Relaxed point defects in Ag6SiSO8 (I41/amd)

Each is one defect in a periodic cell, named by the atoms that it adds and removes. Nearby atoms may have rearranged, and its site needn't be the most stable one. Unless it was free, the lattice is the bulk crystal's, which may come from another functional.

One interstitial Si atom (Ag24O32S4Si5, charge +2), loosely relaxed in r2SCAN:
65
Lattice="-6.9337 -6.9337 0 6.9337 -6.9337 0 3.4669 -3.4669 9.0276" pbc="T T T"
O -1.263 -8.673 1.06
O 1.394 -8.915 1.157
O 5.695 -8.724 1.182
O 3.4 -6.306 1.174
O 3.302 -10.895 1.304
O 1.472 -1.759 1.294
Si 3.043 -9.191 1.417
O -3.447 -6.331 1.427
O 3.478 -3.918 1.463
Ag -0.056 -12.169 1.914
Ag 0.014 -5.152 1.905
Si -0.019 -8.732 2.11
S 3.432 -5.219 2.178
Si 0.076 -1.742 2.165
S 3.451 -12.097 2.297
Ag -3.392 -8.661 2.462
O -0.054 -10.059 3.049
O -0.009 -7.33 2.951
O 7.037 -7.285 3.038
O 2.22 -5.276 3.032
O 4.638 -5.347 3.025
O -2.232 -4.991 3.028
O 0.025 -3.081 3.126
O 2.28 -12.053 3.159
Ag 3.416 -8.222 3.468
Ag 1.789 -14.196 4.394
Ag -1.782 -10.177 4.366
Ag -1.689 -7.29 4.38
Ag 1.696 -3.231 4.424
Ag 1.644 -10.091 4.537
Ag 5.365 -10.056 4.57
Ag 5.561 -7.021 4.631
Ag 1.283 -6.961 4.703
O 3.409 -7.336 5.554
O 3.513 -14.366 5.672
O -3.541 -10.177 5.684
O 3.591 -10.038 5.795
O 1.255 -12.054 5.891
O -1.161 -12.028 5.937
Ag 7.052 -8.581 6.348
Ag -0.009 -8.761 6.445
Si -3.465 -8.803 6.582
Si 3.493 -8.612 6.603
O 1.107 -5.568 6.653
O 5.653 -12.733 6.767
S 0.065 -12.095 6.773
Ag 3.378 -12.124 6.959
Ag 3.56 -5.242 7.003
S 6.823 -12.077 7.336
O 6.696 -10.639 7.438
O -2.061 -8.883 7.442
O 0.07 -13.362 7.53
O 2.104 -8.65 7.516
O 4.83 -8.418 7.521
O 2.171 -15.672 7.59
O 0.073 -10.951 7.702
Ag 4.576 -14.172 8.791
O 6.971 -12.585 8.796
Ag 1.898 -13.98 8.942
Ag 2.077 -10.325 8.916
Ag 2.257 -7.023 8.931
Ag 5.02 -6.863 8.949
Ag -1.99 -10.446 8.971
Ag 9.051 -10.394 8.991
Ag 4.837 -10.111 8.996

One interstitial Si atom (Ag24O32S4Si5), loosely relaxed in r2SCAN:
65
Lattice="-6.9337 -6.9337 0 6.9337 -6.9337 0 3.4669 -3.4669 9.0276" pbc="T T T"
Ag 1.616 -10.302 0.084
Ag -1.452 -10.165 0.115
Ag -5.484 -7.182 0.119
Ag 5.33 -7.043 0.089
O 5.413 -8.84 1.178
O 1.592 -8.513 1.183
O -1.167 -8.508 1.369
O -3.438 -6.609 1.403
O 3.463 -3.816 1.419
O 1.229 -1.914 1.376
O 3.53 -11.124 1.473
O 3.467 -6.236 1.52
Ag 0.029 -12.133 1.928
Ag 0.024 -5.201 1.878
Si 6.721 -8.786 2.167
Si 0.273 -8.56 2.16
S -3.449 -5.413 2.286
S 3.517 -5.001 2.315
Ag -3.467 -8.673 2.62
Ag 3.501 -8.685 2.575
O 0.35 -9.98 2.968
O 6.642 -7.36 2.969
O 0.347 -7.189 3.049
O 2.239 -12.354 3.095
O 4.781 -4.96 3.092
O -0.285 -3.212 3.072
O -2.277 -5.459 3.182
O 2.367 -4.966 3.24
Ag 1.541 -14.24 4.337
Ag -1.46 -10.033 4.377
Ag -1.462 -7.33 4.382
Ag 1.559 -3.085 4.374
Ag 1.869 -10.151 4.456
Ag 5.099 -10.17 4.49
Ag 1.897 -7.192 4.474
Ag 5.136 -7.211 4.462
Si -3.408 -8.631 5.075
O 1.183 -12.244 5.771
O 5.778 -12.245 5.774
O -1.236 -12.035 5.823
O 1.266 -5.127 5.835
O 3.496 -10.083 5.877
O 3.502 -7.308 5.857
O 3.503 -14.385 6.33
O -3.503 -9.841 6.294
Ag 0.012 -8.697 6.381
Ag 6.96 -8.642 6.383
S -0.007 -12.144 6.655
Si 3.483 -8.687 6.744
S 0.032 -5.203 6.654
Ag 3.519 -12.115 7.103
Ag 3.453 -5.235 7.102
Si 3.437 -15.598 7.475
O -0.079 -13.357 7.501
O 0.094 -10.946 7.516
O 6.872 -10.906 7.473
O 0.079 -6.396 7.529
O 2.088 -8.723 7.599
O 4.853 -8.639 7.636
O 1.997 -15.538 8.174
O -2.083 -8.745 8.225
Ag 2.072 -10.386 8.978
Ag 4.991 -10.271 8.97
Ag 1.988 -7.093 8.959
Ag 4.889 -6.966 8.983
